Relaxed structures: C2/m HgCdO2(100) on F-43m TbNiSb(110)

4 cells of HgCdO2(100) on 3 of TbNiSb(110), with [001] along [001]; the film is strained by −2.3% and −3.3% in the plane and +3.5% along its normal. The learned potential PET-MAD placed the film on the substrate, for up to three pairs of terminations. DFT then relaxed up to 6 Å on each side of the interface, with the rest of the substrate held and the rest of the film rigid, and the same atoms of each slab alone.

The interface (32 Cd, 32 Hg, 30 Ni, 64 O, 30 Sb and 30 Tb atoms), relaxed in r2SCAN+rVV10:
218
Lattice="0 6.3159 0 -13.398 0 0 0 0 60.48" pbc="T T F"
Sb -11.165 0.065 7.875
Sb -6.699 0.065 7.875
Sb -2.233 0.065 7.875
Tb -11.168 3.202 7.936
Tb -6.702 3.202 7.936
Tb -2.236 3.202 7.936
Ni -8.935 1.513 8.127
Ni -4.47 1.513 8.127
Ni -0.004 1.513 8.127
Sb -8.934 3.17 10.161
Sb -4.468 3.17 10.161
Sb -0.002 3.17 10.161
Ni -11.165 4.714 10.177
Ni -6.699 4.714 10.177
Ni -2.233 4.714 10.177
Tb -8.931 6.309 10.184
Tb -4.465 6.309 10.184
Tb 0.001 6.309 10.184
Sb -11.165 0 12.409
Sb -6.699 0 12.409
Sb -2.233 0 12.409
Ni -8.932 1.579 12.409
Ni -4.466 1.579 12.409
Ni 0 1.579 12.409
Tb -11.165 3.158 12.409
Tb -6.699 3.158 12.409
Tb -2.233 3.158 12.409
Tb -8.932 0 14.642
Tb -4.466 0 14.642
Tb 0 0 14.642
Sb -8.932 3.158 14.642
Sb -4.466 3.158 14.642
Sb 0 3.158 14.642
Ni -11.165 4.737 14.642
Ni -6.699 4.737 14.642
Ni -2.233 4.737 14.642
Sb -11.165 0 16.875
Sb -6.699 0 16.875
Sb -2.233 0 16.875
Ni -8.932 1.579 16.875
Ni -4.466 1.579 16.875
Ni 0 1.579 16.875
Tb -11.165 3.158 16.875
Tb -6.699 3.158 16.875
Tb -2.233 3.158 16.875
Tb -8.932 0 19.108
Tb -4.466 0 19.108
Tb 0 0 19.108
Sb -8.932 3.158 19.108
Sb -4.466 3.158 19.108
Sb 0 3.158 19.108
Ni -11.165 4.737 19.108
Ni -6.699 4.737 19.108
Ni -2.233 4.737 19.108
Sb -11.165 0 21.341
Sb -6.699 0 21.341
Sb -2.233 0 21.341
Ni -8.932 1.579 21.341
Ni -4.466 1.579 21.341
Ni 0 1.579 21.341
Tb -11.165 3.158 21.341
Tb -6.699 3.158 21.341
Tb -2.233 3.158 21.341
Sb -8.95 3.143 23.543
Sb -4.476 3.132 23.545
Ni -6.709 4.724 23.544
Tb -4.471 6.289 23.547
Sb -13.39 3.154 23.564
Ni -11.172 4.723 23.563
Ni -2.234 4.73 23.553
Tb -13.384 6.314 23.609
Tb -8.96 6.3 23.6
Tb -6.741 3.05 25.726
Tb -2.251 3.086 25.739
Ni -8.948 1.53 25.794
Ni -4.482 1.496 25.819
Ni -0.013 1.57 25.827
Tb -11.143 3.138 25.799
Sb -6.667 6.238 25.757
Sb -2.288 6.273 25.771
Sb -11.185 0.015 25.944
Sb -4.545 3.292 27.845
Sb -0.007 3.358 27.947
Ni -11.162 4.627 27.894
Ni -6.674 4.614 27.865
Ni -2.315 4.637 27.886
Sb -8.91 3.313 28.009
Tb -8.617 0.163 28.296
Tb -0.334 0.193 28.309
Tb -4.499 0.154 28.386
O -6.61 6.157 29.149
O -2.353 6.236 29.199
Hg -2.377 2.726 29.76
O -9.431 0.026 30.307
O -12.795 0.11 30.285
Hg -5.101 1.889 31.033
Hg -12.867 2.034 31.017
Hg -9.381 1.951 31.001
Cd -7.654 4.975 31.038
Cd -11.114 5.096 31.088
Cd -1.158 5.245 31.163
Cd -4.476 5.418 31.352
O -2.833 3.976 31.677
O -9.437 3.772 31.824
O -5.972 3.812 31.753
O -12.822 3.865 31.829
O -7.735 5.887 33.127
O -11.092 5.943 33.2
O -1.07 5.961 33.247
O -4.417 5.866 33.493
Hg -7.746 1.391 33.915
Hg -11.098 1.454 33.967
Hg -1.067 1.468 33.994
Cd -6.12 4.486 34.015
Cd -2.718 4.52 34.005
Cd -12.768 4.624 34.035
Cd -9.42 4.589 34.017
Hg -4.407 1.398 34.161
O -7.788 3.175 34.784
O -4.401 3.24 34.835
O -11.108 3.253 34.784
O -1.038 3.269 34.792
O -12.783 5.363 36.206
O -9.434 5.363 36.206
O -6.084 5.363 36.206
O -2.735 5.363 36.206
Hg -12.783 0.867 36.982
Hg -9.433 0.867 36.982
Hg -6.084 0.867 36.982
Hg -2.734 0.867 36.982
Cd -11.108 4.026 36.983
Cd -7.759 4.026 36.983
Cd -4.409 4.026 36.983
Cd -1.06 4.026 36.983
O -12.783 2.688 37.759
O -9.434 2.688 37.759
O -6.084 2.688 37.759
O -2.735 2.688 37.759
O -11.108 4.628 39.222
O -7.759 4.628 39.222
O -4.409 4.628 39.222
O -1.06 4.628 39.222
Hg -11.108 0.133 39.997
Hg -7.759 0.133 39.997
Hg -4.409 0.133 39.997
Hg -1.06 0.133 39.997
Cd -12.783 3.291 39.999
Cd -9.434 3.291 39.999
Cd -6.084 3.291 39.999
Cd -2.735 3.291 39.999
O -11.108 1.953 40.775
O -7.759 1.953 40.775
O -4.409 1.953 40.775
O -1.06 1.953 40.775
O -12.783 3.894 42.238
O -9.434 3.894 42.238
O -6.084 3.894 42.238
O -2.735 3.894 42.238
Cd -11.108 2.557 43.015
Cd -7.759 2.557 43.015
Cd -4.409 2.557 43.015
Cd -1.06 2.557 43.015
Hg -12.783 5.714 43.013
Hg -9.433 5.714 43.013
Hg -6.084 5.714 43.013
Hg -2.734 5.714 43.013
O -12.783 1.219 43.791
O -9.434 1.219 43.791
O -6.084 1.219 43.791
O -2.735 1.219 43.791
O -11.108 3.16 45.254
O -7.759 3.16 45.254
O -4.409 3.16 45.254
O -1.06 3.16 45.254
Cd -12.783 1.823 46.03
Cd -9.434 1.823 46.03
Cd -6.084 1.823 46.03
Cd -2.735 1.823 46.03
Hg -11.108 4.98 46.029
Hg -7.759 4.98 46.029
Hg -4.409 4.98 46.029
Hg -1.06 4.98 46.029
O -11.108 0.485 46.806
O -7.759 0.485 46.806
O -4.409 0.485 46.806
O -1.06 0.485 46.806
O -12.784 2.571 48.231
O -9.434 2.571 48.231
O -6.085 2.571 48.231
O -2.735 2.571 48.231
Cd -11.108 1.246 49.024
Cd -7.758 1.246 49.024
Cd -4.409 1.246 49.024
Cd -1.059 1.246 49.024
Hg -12.782 4.389 48.971
Hg -9.432 4.389 48.971
Hg -6.083 4.389 48.971
Hg -2.733 4.389 48.971
O -12.78 6.201 49.717
O -9.431 6.201 49.717
O -6.081 6.201 49.717
O -2.732 6.201 49.717
O -11.107 1.868 51.322
O -7.758 1.868 51.322
O -4.408 1.868 51.322
O -1.059 1.868 51.322
Cd -12.782 0.44 51.926
Cd -9.432 0.44 51.926
Cd -6.083 0.44 51.926
Cd -2.733 0.44 51.926
Hg -11.106 3.72 52.014
Hg -7.757 3.72 52.014
Hg -4.407 3.72 52.014
Hg -1.058 3.72 52.014
O -11.106 5.553 52.702
O -7.756 5.553 52.702
O -4.407 5.553 52.702
O -1.057 5.553 52.702

The strained slab of C2/m HgCdO2(100) alone (32 Cd, 32 Hg and 64 O atoms), relaxed in r2SCAN+rVV10:
128
Lattice="0 6.3159 0 -13.398 0 0 0 0 35.84" pbc="T T F"
O -12.842 0.1 6.711
O -9.493 0.1 6.711
O -6.143 0.1 6.711
O -2.794 0.1 6.711
Hg -12.842 1.929 7.42
Hg -9.493 1.929 7.42
Hg -6.143 1.929 7.42
Hg -2.794 1.929 7.42
Cd -11.167 5.219 7.499
Cd -7.818 5.219 7.499
Cd -4.468 5.219 7.5
Cd -1.119 5.219 7.5
O -12.843 3.792 8.108
O -9.493 3.792 8.108
O -6.144 3.792 8.108
O -2.794 3.792 8.108
O -11.168 5.792 9.704
O -7.819 5.792 9.704
O -4.469 5.792 9.704
O -1.119 5.792 9.704
Cd -12.843 4.435 10.406
Cd -9.493 4.435 10.406
Cd -6.144 4.435 10.406
Cd -2.794 4.435 10.406
Hg -11.168 1.292 10.46
Hg -7.819 1.292 10.46
Hg -4.469 1.292 10.46
Hg -1.12 1.292 10.46
O -11.169 3.117 11.201
O -7.819 3.117 11.201
O -4.47 3.117 11.201
O -1.12 3.117 11.201
O -12.844 5.2 12.62
O -9.494 5.2 12.62
O -6.145 5.2 12.62
O -2.795 5.2 12.62
Hg -12.844 0.705 13.396
Hg -9.494 0.705 13.396
Hg -6.144 0.705 13.396
Hg -2.795 0.705 13.396
Cd -11.169 3.864 13.397
Cd -7.82 3.864 13.397
Cd -4.47 3.864 13.397
Cd -1.121 3.864 13.397
O -12.844 2.525 14.173
O -9.494 2.525 14.173
O -6.145 2.525 14.173
O -2.795 2.525 14.173
O -11.169 4.466 15.636
O -7.819 4.466 15.636
O -4.47 4.466 15.636
O -1.12 4.466 15.636
Cd -12.844 3.129 16.413
Cd -9.494 3.129 16.413
Cd -6.145 3.129 16.413
Cd -2.795 3.129 16.413
Hg -11.169 6.287 16.411
Hg -7.819 6.287 16.411
Hg -4.47 6.287 16.411
Hg -1.12 6.287 16.411
O -11.169 1.791 17.189
O -7.819 1.791 17.189
O -4.47 1.791 17.189
O -1.121 1.791 17.189
O -12.844 3.732 18.652
O -9.494 3.732 18.652
O -6.145 3.732 18.652
O -2.795 3.732 18.652
Cd -11.169 2.395 19.428
Cd -7.82 2.395 19.428
Cd -4.47 2.395 19.428
Cd -1.121 2.395 19.428
Hg -12.844 5.552 19.427
Hg -9.494 5.552 19.427
Hg -6.144 5.552 19.427
Hg -2.795 5.552 19.427
O -12.844 1.057 20.204
O -9.494 1.057 20.204
O -6.145 1.057 20.204
O -2.795 1.057 20.204
O -11.169 2.998 21.667
O -7.819 2.998 21.667
O -4.47 2.998 21.667
O -1.12 2.998 21.667
Cd -12.844 1.661 22.444
Cd -9.494 1.661 22.444
Cd -6.145 1.661 22.444
Cd -2.795 1.661 22.444
Hg -11.169 4.818 22.443
Hg -7.819 4.818 22.443
Hg -4.47 4.818 22.443
Hg -1.12 4.818 22.443
O -11.169 0.323 23.22
O -7.819 0.323 23.22
O -4.47 0.323 23.22
O -1.121 0.323 23.22
O -12.844 2.409 24.645
O -9.495 2.409 24.645
O -6.145 2.409 24.645
O -2.796 2.409 24.645
Cd -11.169 1.084 25.438
Cd -7.819 1.084 25.438
Cd -4.47 1.084 25.438
Cd -1.12 1.084 25.438
Hg -12.842 4.227 25.385
Hg -9.493 4.227 25.385
Hg -6.144 4.227 25.385
Hg -2.794 4.227 25.385
O -12.841 6.039 26.131
O -9.492 6.039 26.131
O -6.142 6.039 26.131
O -2.793 6.039 26.131
O -11.168 1.706 27.736
O -7.819 1.706 27.736
O -4.469 1.706 27.736
O -1.12 1.706 27.736
Cd -12.842 0.278 28.339
Cd -9.493 0.278 28.339
Cd -6.144 0.278 28.339
Cd -2.794 0.278 28.339
Hg -11.167 3.558 28.428
Hg -7.817 3.558 28.428
Hg -4.468 3.558 28.428
Hg -1.118 3.558 28.428
O -11.166 5.391 29.116
O -7.817 5.391 29.116
O -4.468 5.391 29.116
O -1.118 5.391 29.116
